Relaxed structures from a DFT study of an adlayer of CH on Si-terminated tetragonal MoSi2(112)

They can include metastable forms and reference structures, such as a clean host or a free molecule. Learned potentials proposed many of the starting structures, and made any amorphous part.

A slab (C8H8Mo24Si60), relaxed in rev-vdW-DF2 with the first 48 atoms held:
100
Lattice="12.8556 0 0 -3.222 9.6417 0 0 0 25" pbc="T T F"
Si 3.178 3.18 6
Si 9.606 3.18 6
Si -0.039 6.394 6
Si 6.389 6.394 6
Si 3.172 9.608 6
Si 9.6 9.608 6
Si 5.609 2.397 6.673
Si 12.036 2.397 6.673
Si 2.392 5.611 6.673
Si 8.82 5.611 6.673
Si -0.825 8.825 6.673
Si 5.603 8.825 6.673
Mo 1.581 1.583 7.321
Mo 8.009 1.583 7.321
Mo 4.793 4.797 7.321
Mo 11.22 4.797 7.321
Mo 1.576 8.011 7.321
Mo 8.004 8.011 7.321
Si 3.982 0.769 7.968
Si 10.41 0.769 7.968
Si 0.765 3.983 7.968
Si 7.193 3.983 7.968
Si 3.977 7.197 7.968
Si 10.404 7.197 7.968
Si 3.196 3.199 8.641
Si 9.624 3.199 8.641
Si -0.02 6.413 8.641
Si 6.407 6.413 8.641
Si 3.191 9.627 8.641
Si 9.619 9.627 8.641
Mo 5.597 2.385 9.289
Mo 12.024 2.385 9.289
Mo 2.38 5.599 9.289
Mo 8.808 5.599 9.289
Mo -0.836 8.813 9.289
Mo 5.591 8.813 9.289
Si 1.57 1.571 9.937
Si 7.997 1.571 9.937
Si 4.781 4.785 9.937
Si 11.209 4.785 9.937
Si 1.564 7.999 9.937
Si 7.992 7.999 9.937
Si 4 0.787 10.609
Si 10.428 0.787 10.609
Si 0.784 4.001 10.609
Si 7.212 4.001 10.609
Si 3.995 7.215 10.609
Si 10.423 7.215 10.609
Mo 3.193 3.196 11.32
Mo 9.627 3.206 11.274
Mo 0.009 6.424 11.294
Mo 6.407 6.405 11.31
Mo 3.186 9.602 11.304
Mo 12.834 0.004 11.37
Si 5.6 2.398 11.888
Si 11.995 2.419 11.931
Si 2.416 5.612 11.884
Si -0.84 8.841 11.899
Si 5.612 8.789 11.897
Si 8.814 5.586 11.968
Si 7.998 1.565 12.486
Si -1.611 4.867 12.489
Si 1.546 1.637 12.65
Si 4.851 4.818 12.621
Si 1.58 8.033 12.594
Si 8.083 7.982 12.674
Mo -2.389 7.173 13.14
Mo 4.001 0.799 13.189
Mo 10.367 0.786 13.16
Mo 7.25 3.921 13.161
Mo 0.773 4.08 13.189
Mo 4.038 7.191 13.223
Si 6.202 0.004 13.868
Si 9.39 2.953 13.906
Si 2.968 3.209 13.866
Si -0.172 6.514 13.871
Si 6.382 6.574 13.982
Si -0.06 0.361 14.064
Si 5.731 2.444 14.417
Si 2.516 5.678 14.402
C 7.297 8.319 14.429
Si -0.718 8.837 14.405
Si 5.626 9.087 14.45
Si 9.224 5.524 14.617
Si -0.972 3.253 14.738
C -2.456 8.645 14.929
C 11.736 1.469 15.04
C 4.026 2.307 15.018
C 7.405 5.399 14.968
C 0.825 5.555 15.038
C 3.992 8.68 15.044
C 10.237 4.02 15.264
H 7.953 8.259 15.3
H 7.018 4.989 15.906
H 11.326 1.06 15.974
H 3.689 2.049 16.025
H -2.716 8.411 15.967
H 0.51 5.361 16.066
H 3.649 8.439 16.052
H 9.841 3.568 16.195

A slab (C8H8Mo24Si60), relaxed in rev-vdW-DF2 with the first 48 atoms held:
100
Lattice="12.8556 0 0 -3.222 9.6417 0 0 0 25" pbc="T T F"
Si 3.178 3.18 6
Si 9.606 3.18 6
Si -0.039 6.394 6
Si 6.389 6.394 6
Si 3.172 9.608 6
Si 9.6 9.608 6
Si 5.609 2.397 6.673
Si 12.036 2.397 6.673
Si 2.392 5.611 6.673
Si 8.82 5.611 6.673
Si -0.825 8.825 6.673
Si 5.603 8.825 6.673
Mo 1.581 1.583 7.321
Mo 8.009 1.583 7.321
Mo 4.793 4.797 7.321
Mo 11.22 4.797 7.321
Mo 1.576 8.011 7.321
Mo 8.004 8.011 7.321
Si 3.982 0.769 7.968
Si 10.41 0.769 7.968
Si 0.765 3.983 7.968
Si 7.193 3.983 7.968
Si 3.977 7.197 7.968
Si 10.404 7.197 7.968
Si 3.196 3.199 8.641
Si 9.624 3.199 8.641
Si -0.02 6.413 8.641
Si 6.407 6.413 8.641
Si 3.191 9.627 8.641
Si 9.619 9.627 8.641
Mo 5.597 2.385 9.289
Mo 12.024 2.385 9.289
Mo 2.38 5.599 9.289
Mo 8.808 5.599 9.289
Mo -0.836 8.813 9.289
Mo 5.591 8.813 9.289
Si 1.57 1.571 9.937
Si 7.997 1.571 9.937
Si 4.781 4.785 9.937
Si 11.209 4.785 9.937
Si 1.564 7.999 9.937
Si 7.992 7.999 9.937
Si 4 0.787 10.609
Si 10.428 0.787 10.609
Si 0.784 4.001 10.609
Si 7.212 4.001 10.609
Si 3.995 7.215 10.609
Si 10.423 7.215 10.609
Mo 3.189 9.622 11.207
Mo 9.617 9.623 11.208
Mo 3.221 3.202 11.311
Mo 9.649 3.202 11.312
Mo -0.03 6.424 11.349
Mo 6.397 6.424 11.349
Si 2.37 5.583 11.932
Si 8.799 5.583 11.931
Si -0.885 8.823 11.878
Si 5.542 8.824 11.878
Si 5.603 2.332 12.004
Si 12.032 2.332 12.004
Si 1.593 8.078 12.383
Si 8.02 8.078 12.383
Si 1.617 1.645 12.512
Si 8.046 1.645 12.513
Si -1.562 4.822 12.673
Si 4.866 4.822 12.673
Mo 3.947 0.74 13.201
Mo 10.375 0.741 13.201
Mo 0.815 3.951 13.183
Mo 7.243 3.95 13.183
Mo 3.913 7.246 13.214
Mo 10.34 7.246 13.214
Si 3.164 3.267 13.891
Si 9.59 3.267 13.891
Si -0.185 6.963 14.154
Si 6.242 6.962 14.154
Si -1.383 9.336 14.297
Si 5.047 9.333 14.301
Si 2.406 5.639 14.416
Si 8.833 5.638 14.416
Si 2.392 8.913 14.54
Si 8.82 8.916 14.537
Si -0.438 2.148 14.562
Si 5.99 2.147 14.562
C 0.641 5.497 14.91
C 7.068 5.497 14.91
C 0.472 8.699 14.919
C 6.896 8.7 14.919
C 4.195 2.22 14.984
C 10.622 2.222 14.983
C 0.386 0.536 15.312
C 6.814 0.535 15.313
H 0.362 5.182 15.922
H 6.789 5.182 15.923
H 3.772 1.92 15.952
H 10.198 1.922 15.951
H 6.773 8.849 16.014
H 0.342 8.85 16.012
H 0.569 0.576 16.4
H 6.995 0.575 16.402

A slab (C8H8Mo24Si60), relaxed in rev-vdW-DF2 with the first 48 atoms held:
100
Lattice="12.8556 0 0 -3.222 9.6417 0 0 0 25" pbc="T T F"
Si 3.178 3.18 6
Si 9.606 3.18 6
Si -0.039 6.394 6
Si 6.389 6.394 6
Si 3.172 9.608 6
Si 9.6 9.608 6
Si 5.609 2.397 6.673
Si 12.036 2.397 6.673
Si 2.392 5.611 6.673
Si 8.82 5.611 6.673
Si -0.825 8.825 6.673
Si 5.603 8.825 6.673
Mo 1.581 1.583 7.321
Mo 8.009 1.583 7.321
Mo 4.793 4.797 7.321
Mo 11.22 4.797 7.321
Mo 1.576 8.011 7.321
Mo 8.004 8.011 7.321
Si 3.982 0.769 7.968
Si 10.41 0.769 7.968
Si 0.765 3.983 7.968
Si 7.193 3.983 7.968
Si 3.977 7.197 7.968
Si 10.404 7.197 7.968
Si 3.196 3.199 8.641
Si 9.624 3.199 8.641
Si -0.02 6.413 8.641
Si 6.407 6.413 8.641
Si 3.191 9.627 8.641
Si 9.619 9.627 8.641
Mo 5.597 2.385 9.289
Mo 12.024 2.385 9.289
Mo 2.38 5.599 9.289
Mo 8.808 5.599 9.289
Mo -0.836 8.813 9.289
Mo 5.591 8.813 9.289
Si 1.57 1.571 9.937
Si 7.997 1.571 9.937
Si 4.781 4.785 9.937
Si 11.209 4.785 9.937
Si 1.564 7.999 9.937
Si 7.992 7.999 9.937
Si 4 0.787 10.609
Si 10.428 0.787 10.609
Si 0.784 4.001 10.609
Si 7.212 4.001 10.609
Si 3.995 7.215 10.609
Si 10.423 7.215 10.609
Mo 3.185 3.198 11.318
Mo 9.626 3.199 11.282
Mo 0.009 6.422 11.293
Mo 6.418 6.4 11.31
Mo 3.183 9.607 11.288
Mo 12.827 0.012 11.365
Si 5.583 2.399 11.924
Si 12.016 2.424 11.936
Si 2.415 5.609 11.871
Si 5.612 8.803 11.898
Si -0.84 8.85 11.889
Si 8.826 5.579 11.955
Si 7.992 1.556 12.521
Si -1.614 4.867 12.475
Si 1.589 8.043 12.587
Si 8.082 8.039 12.628
Si 1.575 1.648 12.705
Si 4.836 4.769 12.696
Mo 10.445 7.187 13.13
Mo 4.014 0.739 13.193
Mo 10.361 0.8 13.165
Mo 7.249 3.959 13.163
Mo 0.78 4.081 13.192
Mo 4.06 7.19 13.181
Si 6.311 0.081 13.873
Si 9.358 2.94 13.942
Si -0.245 6.457 13.854
Si 6.495 6.56 13.864
Si 3.029 3.408 13.984
Si 12.725 0.268 14.054
Si 2.403 5.892 14.382
Si -0.766 8.853 14.401
Si 5.737 2.381 14.462
C 4.068 5.131 14.469
Si 5.758 8.844 14.466
Si 9.273 5.523 14.595
Si -0.961 3.199 14.716
C 11.735 1.423 15.042
C 3.98 2.209 14.969
C 7.462 5.455 14.971
C -2.485 8.604 14.951
C 4.023 8.629 14.992
C 0.784 5.559 15.053
C 10.26 4.011 15.256
H 4.677 5.018 15.37
H 3.639 1.833 15.937
H 7.045 5.187 15.949
H 11.317 1.029 15.977
H -2.766 8.341 15.976
H 3.663 8.401 16
H 0.487 5.376 16.087
H 9.879 3.598 16.21

A slab (C8H8Mo24Si60), relaxed in rev-vdW-DF2 with the first 48 atoms held:
100
Lattice="12.8556 0 0 -3.222 9.6417 0 0 0 25" pbc="T T F"
Si 3.178 3.18 6
Si 9.606 3.18 6
Si -0.039 6.394 6
Si 6.389 6.394 6
Si 3.172 9.608 6
Si 9.6 9.608 6
Si 5.609 2.397 6.673
Si 12.036 2.397 6.673
Si 2.392 5.611 6.673
Si 8.82 5.611 6.673
Si -0.825 8.825 6.673
Si 5.603 8.825 6.673
Mo 1.581 1.583 7.321
Mo 8.009 1.583 7.321
Mo 4.793 4.797 7.321
Mo 11.22 4.797 7.321
Mo 1.576 8.011 7.321
Mo 8.004 8.011 7.321
Si 3.982 0.769 7.968
Si 10.41 0.769 7.968
Si 0.765 3.983 7.968
Si 7.193 3.983 7.968
Si 3.977 7.197 7.968
Si 10.404 7.197 7.968
Si 3.196 3.199 8.641
Si 9.624 3.199 8.641
Si -0.02 6.413 8.641
Si 6.407 6.413 8.641
Si 3.191 9.627 8.641
Si 9.619 9.627 8.641
Mo 5.597 2.385 9.289
Mo 12.024 2.385 9.289
Mo 2.38 5.599 9.289
Mo 8.808 5.599 9.289
Mo -0.836 8.813 9.289
Mo 5.591 8.813 9.289
Si 1.57 1.571 9.937
Si 7.997 1.571 9.937
Si 4.781 4.785 9.937
Si 11.209 4.785 9.937
Si 1.564 7.999 9.937
Si 7.992 7.999 9.937
Si 4 0.787 10.609
Si 10.428 0.787 10.609
Si 0.784 4.001 10.609
Si 7.212 4.001 10.609
Si 3.995 7.215 10.609
Si 10.423 7.215 10.609
Mo 3.185 9.62 11.216
Mo 9.62 9.611 11.199
Mo 3.216 3.22 11.299
Mo 9.65 3.195 11.311
Mo -0.032 6.418 11.331
Mo 6.398 6.428 11.341
Si 2.364 5.607 11.933
Si 8.788 5.588 11.93
Si 5.545 8.818 11.873
Si 5.603 2.341 12.005
Si 12.05 2.303 12
Si -0.904 8.842 11.991
Si 8.023 8.071 12.382
Si 1.646 1.622 12.524
Si 8.042 1.645 12.511
Si 1.572 8.132 12.456
Si 4.877 4.836 12.645
Si 11.241 4.765 12.574
Mo 10.38 0.737 13.202
Mo 3.949 0.799 13.219
Mo 0.806 3.95 13.181
Mo 7.25 3.953 13.171
Mo 3.909 7.24 13.228
Mo 10.339 7.213 13.217
Si 3.146 3.274 13.848
Si 9.588 3.226 13.905
Si -0.331 6.361 13.889
Si 6.237 6.973 14.159
Si 5.006 9.339 14.264
Si 2.467 5.628 14.435
Si 8.81 5.62 14.422
Si -0.389 2.083 14.55
Si 5.999 2.16 14.531
Si 8.838 8.902 14.54
Si -1.228 9.114 14.537
Si 2.259 8.861 14.695
C 7.046 5.493 14.907
C 6.914 8.7 14.905
C 10.672 2.214 14.988
C 4.232 2.361 14.98
C 0.75 5.464 15.011
C 0.448 0.471 15.319
C 6.776 0.528 15.275
C 0.498 9.183 15.257
H 6.751 5.17 15.913
H 10.259 1.92 15.964
H 3.803 2.129 15.961
H 0.435 5.23 16.032
H 6.751 8.863 15.992
H 3.745 0.171 16.16
H 0.535 0.539 16.418
H 7.003 0.591 16.355

A slab (C10H10Mo24Si60), relaxed in rev-vdW-DF2 with the first 48 atoms held:
104
Lattice="12.8556 0 0 -3.222 9.6417 0 0 0 25" pbc="T T F"
Si 3.178 3.18 6
Si 9.606 3.18 6
Si -0.039 6.394 6
Si 6.389 6.394 6
Si 3.172 9.608 6
Si 9.6 9.608 6
Si 5.609 2.397 6.673
Si 12.036 2.397 6.673
Si 2.392 5.611 6.673
Si 8.82 5.611 6.673
Si -0.825 8.825 6.673
Si 5.603 8.825 6.673
Mo 1.581 1.583 7.321
Mo 8.009 1.583 7.321
Mo 4.793 4.797 7.321
Mo 11.22 4.797 7.321
Mo 1.576 8.011 7.321
Mo 8.004 8.011 7.321
Si 3.982 0.769 7.968
Si 10.41 0.769 7.968
Si 0.765 3.983 7.968
Si 7.193 3.983 7.968
Si 3.977 7.197 7.968
Si 10.404 7.197 7.968
Si 3.196 3.199 8.641
Si 9.624 3.199 8.641
Si -0.02 6.413 8.641
Si 6.407 6.413 8.641
Si 3.191 9.627 8.641
Si 9.619 9.627 8.641
Mo 5.597 2.385 9.289
Mo 12.024 2.385 9.289
Mo 2.38 5.599 9.289
Mo 8.808 5.599 9.289
Mo -0.836 8.813 9.289
Mo 5.591 8.813 9.289
Si 1.57 1.571 9.937
Si 7.997 1.571 9.937
Si 4.781 4.785 9.937
Si 11.209 4.785 9.937
Si 1.564 7.999 9.937
Si 7.992 7.999 9.937
Si 4 0.787 10.609
Si 10.428 0.787 10.609
Si 0.784 4.001 10.609
Si 7.212 4.001 10.609
Si 3.995 7.215 10.609
Si 10.423 7.215 10.609
Mo 3.192 9.628 11.192
Mo 9.62 9.628 11.192
Mo 3.221 3.2 11.3
Mo 9.649 3.2 11.3
Mo -0.027 6.427 11.368
Mo 6.4 6.427 11.368
Si 2.371 5.578 11.909
Si 8.799 5.578 11.909
Si -0.886 8.835 11.868
Si 5.541 8.836 11.869
Si 5.605 2.329 12.021
Si 12.032 2.328 12.021
Si 1.597 8.091 12.363
Si 8.025 8.091 12.363
Si 1.633 1.649 12.504
Si 8.061 1.649 12.504
Si -1.566 4.77 12.716
Si 4.862 4.77 12.717
Mo 3.965 0.711 13.194
Mo 10.393 0.711 13.193
Mo 0.834 3.937 13.178
Mo 7.262 3.938 13.178
Mo 3.927 7.251 13.196
Mo 10.355 7.251 13.196
Si 3.115 3.339 14.014
Si 9.543 3.341 14.013
Si -0.175 6.998 14.153
Si 6.252 6.997 14.153
Si -1.374 9.365 14.292
Si 5.055 9.364 14.294
Si 2.328 5.761 14.359
Si 8.756 5.763 14.359
C 4.065 5.162 14.461
C 10.493 5.162 14.46
Si 2.414 8.904 14.543
Si 8.841 8.905 14.542
Si -0.453 2.152 14.583
Si 5.976 2.152 14.583
C 0.645 5.531 14.946
C 7.072 5.531 14.947
C 0.48 8.702 14.915
C 6.905 8.702 14.915
C 4.158 2.16 14.972
C 10.585 2.161 14.973
C 0.387 0.538 15.319
C 6.815 0.537 15.319
H 4.671 5.065 15.362
H 11.101 5.065 15.36
H 3.762 1.751 15.912
H 10.189 1.753 15.913
H 0.428 5.232 15.978
H 6.856 5.232 15.979
H 0.35 8.852 16.008
H 6.779 8.852 16.009
H 0.578 0.575 16.405
H 7.006 0.574 16.406

A slab (C10H10Mo24Si60), relaxed in rev-vdW-DF2 with the first 48 atoms held:
104
Lattice="12.8556 0 0 -3.222 9.6417 0 0 0 25" pbc="T T F"
Si 3.178 3.18 6
Si 9.606 3.18 6
Si -0.039 6.394 6
Si 6.389 6.394 6
Si 3.172 9.608 6
Si 9.6 9.608 6
Si 5.609 2.397 6.673
Si 12.036 2.397 6.673
Si 2.392 5.611 6.673
Si 8.82 5.611 6.673
Si -0.825 8.825 6.673
Si 5.603 8.825 6.673
Mo 1.581 1.583 7.321
Mo 8.009 1.583 7.321
Mo 4.793 4.797 7.321
Mo 11.22 4.797 7.321
Mo 1.576 8.011 7.321
Mo 8.004 8.011 7.321
Si 3.982 0.769 7.968
Si 10.41 0.769 7.968
Si 0.765 3.983 7.968
Si 7.193 3.983 7.968
Si 3.977 7.197 7.968
Si 10.404 7.197 7.968
Si 3.196 3.199 8.641
Si 9.624 3.199 8.641
Si -0.02 6.413 8.641
Si 6.407 6.413 8.641
Si 3.191 9.627 8.641
Si 9.619 9.627 8.641
Mo 5.597 2.385 9.289
Mo 12.024 2.385 9.289
Mo 2.38 5.599 9.289
Mo 8.808 5.599 9.289
Mo -0.836 8.813 9.289
Mo 5.591 8.813 9.289
Si 1.57 1.571 9.937
Si 7.997 1.571 9.937
Si 4.781 4.785 9.937
Si 11.209 4.785 9.937
Si 1.564 7.999 9.937
Si 7.992 7.999 9.937
Si 4 0.787 10.609
Si 10.428 0.787 10.609
Si 0.784 4.001 10.609
Si 7.212 4.001 10.609
Si 3.995 7.215 10.609
Si 10.423 7.215 10.609
Mo 3.191 9.628 11.192
Mo 9.63 9.635 11.243
Mo 3.208 3.22 11.304
Mo 9.645 3.204 11.29
Mo 6.401 6.418 11.339
Mo -0.012 6.423 11.351
Si -0.818 8.783 11.817
Si 8.785 5.579 11.912
Si 5.542 8.828 11.863
Si 5.601 2.316 12.008
Si 12.016 2.349 12.042
Si 2.387 5.596 11.974
Si 8.004 8.083 12.376
Si 8.046 1.649 12.489
Si 1.604 1.703 12.49
Si 1.65 8.137 12.569
Si -1.568 4.786 12.698
Si 4.843 4.827 12.716
Mo 10.38 0.713 13.184
Mo 3.878 0.761 13.161
Mo 0.817 3.949 13.183
Mo 7.232 3.933 13.17
Mo 3.976 7.25 13.168
Mo 10.338 7.239 13.197
Si 3.216 3.289 13.918
Si 9.512 3.37 13.991
Si -1.686 9.492 14.019
Si 6.203 6.942 14.149
Si -0.11 7.014 14.069
Si 5.056 9.372 14.233
C 10.472 5.157 14.444
Si 8.724 5.748 14.368
Si 6.003 2.024 14.532
Si -0.545 2.178 14.604
Si 2.444 5.571 14.554
Si 8.727 8.862 14.586
C 0.86 8.623 14.669
C 0.625 5.516 14.826
C 7.035 5.492 14.947
C 6.825 8.683 14.929
C 4.21 2.133 14.967
C 10.498 2.171 14.962
Si 2.691 8.452 15.025
C 6.872 0.432 15.329
C 0.235 0.557 15.277
H 11.094 5.074 15.336
C 3.415 6.815 15.485
H 0.329 8.945 15.589
H 3.793 1.84 15.94
H 10.091 1.759 15.894
H 0.36 5.269 15.866
H 6.795 5.181 15.97
H 6.673 8.871 16.013
H 4.248 6.607 16.162
H 0.626 0.523 16.309
H 7.147 0.682 16.37

A slab (C10H10Mo24Si60), relaxed in rev-vdW-DF2 with the first 48 atoms held:
104
Lattice="12.8556 0 0 -3.222 9.6417 0 0 0 25" pbc="T T F"
Si 3.178 3.18 6
Si 9.606 3.18 6
Si -0.039 6.394 6
Si 6.389 6.394 6
Si 3.172 9.608 6
Si 9.6 9.608 6
Si 5.609 2.397 6.673
Si 12.036 2.397 6.673
Si 2.392 5.611 6.673
Si 8.82 5.611 6.673
Si -0.825 8.825 6.673
Si 5.603 8.825 6.673
Mo 1.581 1.583 7.321
Mo 8.009 1.583 7.321
Mo 4.793 4.797 7.321
Mo 11.22 4.797 7.321
Mo 1.576 8.011 7.321
Mo 8.004 8.011 7.321
Si 3.982 0.769 7.968
Si 10.41 0.769 7.968
Si 0.765 3.983 7.968
Si 7.193 3.983 7.968
Si 3.977 7.197 7.968
Si 10.404 7.197 7.968
Si 3.196 3.199 8.641
Si 9.624 3.199 8.641
Si -0.02 6.413 8.641
Si 6.407 6.413 8.641
Si 3.191 9.627 8.641
Si 9.619 9.627 8.641
Mo 5.597 2.385 9.289
Mo 12.024 2.385 9.289
Mo 2.38 5.599 9.289
Mo 8.808 5.599 9.289
Mo -0.836 8.813 9.289
Mo 5.591 8.813 9.289
Si 1.57 1.571 9.937
Si 7.997 1.571 9.937
Si 4.781 4.785 9.937
Si 11.209 4.785 9.937
Si 1.564 7.999 9.937
Si 7.992 7.999 9.937
Si 4 0.787 10.609
Si 10.428 0.787 10.609
Si 0.784 4.001 10.609
Si 7.212 4.001 10.609
Si 3.995 7.215 10.609
Si 10.423 7.215 10.609
Mo 3.202 9.635 11.243
Mo 9.618 9.628 11.193
Mo 3.217 3.204 11.29
Mo 9.635 3.221 11.304
Mo -0.027 6.418 11.338
Mo 6.415 6.424 11.35
Si 5.61 8.783 11.817
Si 2.357 5.579 11.912
Si -0.886 8.828 11.863
Si 5.588 2.349 12.042
Si 12.029 2.316 12.007
Si 8.815 5.597 11.974
Si 1.575 8.084 12.376
Si 1.618 1.649 12.489
Si 8.031 1.704 12.489
Si 8.076 8.138 12.575
Si -1.585 4.826 12.717
Si 4.859 4.786 12.697
Mo 3.952 0.713 13.184
Mo 10.305 0.763 13.159
Mo 0.804 3.933 13.17
Mo 7.244 3.949 13.183
Mo 3.91 7.239 13.198
Mo 10.405 7.249 13.168
Si 9.639 3.287 13.916
Si 3.084 3.37 13.991
Si 4.74 9.493 14.018
Si 6.316 7.009 14.067
Si -0.224 6.942 14.152
Si -1.371 9.373 14.232
C 4.044 5.157 14.443
Si 2.296 5.748 14.368
Si -0.425 2.024 14.53
Si 5.882 2.178 14.605
Si 8.872 5.57 14.555
Si 2.297 8.861 14.588
C 7.294 8.619 14.659
C 7.053 5.515 14.829
C 0.607 5.49 14.947
C 0.397 8.683 14.93
C 10.637 2.135 14.966
C 4.07 2.171 14.961
Si 9.122 8.451 15.026
C 0.445 0.433 15.329
C 6.661 0.557 15.277
H 4.666 5.072 15.335
C 9.843 6.813 15.485
H 6.755 8.943 15.574
H 3.663 1.756 15.892
H 10.22 1.845 15.94
H 6.785 5.265 15.867
H 0.367 5.178 15.97
H 0.244 8.87 16.015
H -2.181 6.607 16.164
H 7.054 0.524 16.308
H 0.719 0.683 16.369

A slab (C10H10Mo24Si60), relaxed in rev-vdW-DF2 with the first 48 atoms held:
104
Lattice="12.8556 0 0 -3.222 9.6417 0 0 0 25" pbc="T T F"
Si 3.178 3.18 6
Si 9.606 3.18 6
Si -0.039 6.394 6
Si 6.389 6.394 6
Si 3.172 9.608 6
Si 9.6 9.608 6
Si 5.609 2.397 6.673
Si 12.036 2.397 6.673
Si 2.392 5.611 6.673
Si 8.82 5.611 6.673
Si -0.825 8.825 6.673
Si 5.603 8.825 6.673
Mo 1.581 1.583 7.321
Mo 8.009 1.583 7.321
Mo 4.793 4.797 7.321
Mo 11.22 4.797 7.321
Mo 1.576 8.011 7.321
Mo 8.004 8.011 7.321
Si 3.982 0.769 7.968
Si 10.41 0.769 7.968
Si 0.765 3.983 7.968
Si 7.193 3.983 7.968
Si 3.977 7.197 7.968
Si 10.404 7.197 7.968
Si 3.196 3.199 8.641
Si 9.624 3.199 8.641
Si -0.02 6.413 8.641
Si 6.407 6.413 8.641
Si 3.191 9.627 8.641
Si 9.619 9.627 8.641
Mo 5.597 2.385 9.289
Mo 12.024 2.385 9.289
Mo 2.38 5.599 9.289
Mo 8.808 5.599 9.289
Mo -0.836 8.813 9.289
Mo 5.591 8.813 9.289
Si 1.57 1.571 9.937
Si 7.997 1.571 9.937
Si 4.781 4.785 9.937
Si 11.209 4.785 9.937
Si 1.564 7.999 9.937
Si 7.992 7.999 9.937
Si 4 0.787 10.609
Si 10.428 0.787 10.609
Si 0.784 4.001 10.609
Si 7.212 4.001 10.609
Si 3.995 7.215 10.609
Si 10.423 7.215 10.609
Mo 9.612 9.628 11.177
Mo 3.216 3.213 11.294
Mo -0.029 6.443 11.323
Mo 6.414 6.392 11.277
Mo 3.208 9.626 11.307
Mo 9.635 3.2 11.361
Si 5.614 2.382 11.891
Si 2.37 5.606 11.869
Si 8.826 5.603 11.943
Si 5.601 8.809 11.907
Si -0.873 8.854 11.851
Si 12.048 2.322 12.012
Si 1.621 1.669 12.488
Si 8.08 8.079 12.497
Si 8.143 1.545 12.714
Si 4.791 4.758 12.7
Si -1.57 4.877 12.688
Si 1.53 8.055 12.669
Mo 10.386 7.306 13.133
Mo 10.501 0.653 13.241
Mo 4.031 0.778 13.167
Mo 7.242 3.929 13.161
Mo 0.802 3.989 13.155
Mo 4.01 7.17 13.167
Si 6.403 6.575 13.747
Si 6.33 0.223 13.928
Si 2.98 3.418 14.024
Si 9.786 3.483 14.009
Si -0.289 6.924 14.125
Si 2.262 5.851 14.335
Si -1.319 9.403 14.284
Si 5.616 2.609 14.419
C 7.318 1.903 14.468
C 3.971 5.165 14.473
Si 5.68 8.804 14.471
Si -0.37 2.186 14.557
Si 9.057 5.657 14.683
C 0.37 8.685 14.677
Si 8.992 8.867 14.775
C 7.23 5.442 14.872
C 3.955 2.21 14.998
C 10.678 2.186 14.974
C 0.599 5.534 14.955
C 3.926 8.606 14.969
C 0.547 0.626 15.303
H 7.932 1.79 15.366
H 4.577 5.111 15.383
C 9.647 7.237 15.41
H 0.966 8.705 15.6
H 6.864 5.352 15.903
H 3.674 1.804 15.974
H 10.301 1.899 15.964
H 0.378 5.203 15.974
H 3.579 8.274 15.953
H -2.436 7.298 16.189
H 0.811 0.776 16.365

A slab (C12H12Mo24Si60), relaxed in rev-vdW-DF2 with the first 48 atoms held:
108
Lattice="12.8556 0 0 -3.222 9.6417 0 0 0 25" pbc="T T F"
Si 3.178 3.18 6
Si 9.606 3.18 6
Si -0.039 6.394 6
Si 6.389 6.394 6
Si 3.172 9.608 6
Si 9.6 9.608 6
Si 5.609 2.397 6.673
Si 12.036 2.397 6.673
Si 2.392 5.611 6.673
Si 8.82 5.611 6.673
Si -0.825 8.825 6.673
Si 5.603 8.825 6.673
Mo 1.581 1.583 7.321
Mo 8.009 1.583 7.321
Mo 4.793 4.797 7.321
Mo 11.22 4.797 7.321
Mo 1.576 8.011 7.321
Mo 8.004 8.011 7.321
Si 3.982 0.769 7.968
Si 10.41 0.769 7.968
Si 0.765 3.983 7.968
Si 7.193 3.983 7.968
Si 3.977 7.197 7.968
Si 10.404 7.197 7.968
Si 3.196 3.199 8.641
Si 9.624 3.199 8.641
Si -0.02 6.413 8.641
Si 6.407 6.413 8.641
Si 3.191 9.627 8.641
Si 9.619 9.627 8.641
Mo 5.597 2.385 9.289
Mo 12.024 2.385 9.289
Mo 2.38 5.599 9.289
Mo 8.808 5.599 9.289
Mo -0.836 8.813 9.289
Mo 5.591 8.813 9.289
Si 1.57 1.571 9.937
Si 7.997 1.571 9.937
Si 4.781 4.785 9.937
Si 11.209 4.785 9.937
Si 1.564 7.999 9.937
Si 7.992 7.999 9.937
Si 4 0.787 10.609
Si 10.428 0.787 10.609
Si 0.784 4.001 10.609
Si 7.212 4.001 10.609
Si 3.995 7.215 10.609
Si 10.423 7.215 10.609
Mo 3.191 9.64 11.183
Mo 9.619 9.64 11.183
Mo 3.204 3.184 11.345
Mo 9.632 3.184 11.346
Mo -0.028 6.407 11.342
Mo 6.4 6.407 11.343
Si -0.887 8.819 11.86
Si 5.542 8.818 11.859
Si 5.617 2.352 11.953
Si 12.045 2.352 11.952
Si 2.345 5.568 12.065
Si 8.773 5.568 12.066
Si 1.644 8.082 12.424
Si 8.072 8.081 12.424
Si 1.635 1.616 12.524
Si 8.062 1.615 12.524
Si -1.577 4.876 12.71
Si 4.851 4.874 12.712
Mo 3.934 7.299 13.134
Mo 10.362 7.3 13.134
Mo 3.973 0.72 13.177
Mo 10.401 0.719 13.176
Mo 0.78 3.942 13.265
Mo 7.208 3.941 13.265
Si 3.627 3.196 13.949
Si 10.053 3.194 13.946
Si -0.249 6.966 14.049
Si 6.177 6.965 14.05
Si -1.323 9.283 14.252
Si 5.104 9.281 14.251
Si -0.17 1.922 14.526
Si 6.258 1.924 14.525
C 0.553 8.639 14.819
Si 2.527 8.552 14.85
C 6.981 8.639 14.818
Si 8.956 8.551 14.85
C 4.516 1.927 14.958
C 10.943 1.926 14.956
C 2.269 3.709 15.012
C 8.698 3.708 15.012
C 0.201 5.501 14.996
C 6.63 5.499 14.997
Si 1.984 5.47 15.171
Si 8.413 5.469 15.171
C 3.109 6.877 15.344
C 9.537 6.877 15.344
C 0.532 0.323 15.381
C 6.96 0.323 15.379
H -0.463 5.002 15.711
H 5.968 5.001 15.713
H 4.08 1.643 15.924
H 10.506 1.644 15.922
H 2.097 3.054 15.876
H 8.527 3.053 15.876
H 0.33 8.753 15.908
H 6.758 8.754 15.906
H 3.934 6.742 16.054
H 10.362 6.742 16.054
H 0.698 0.511 16.456
H 7.126 0.51 16.455
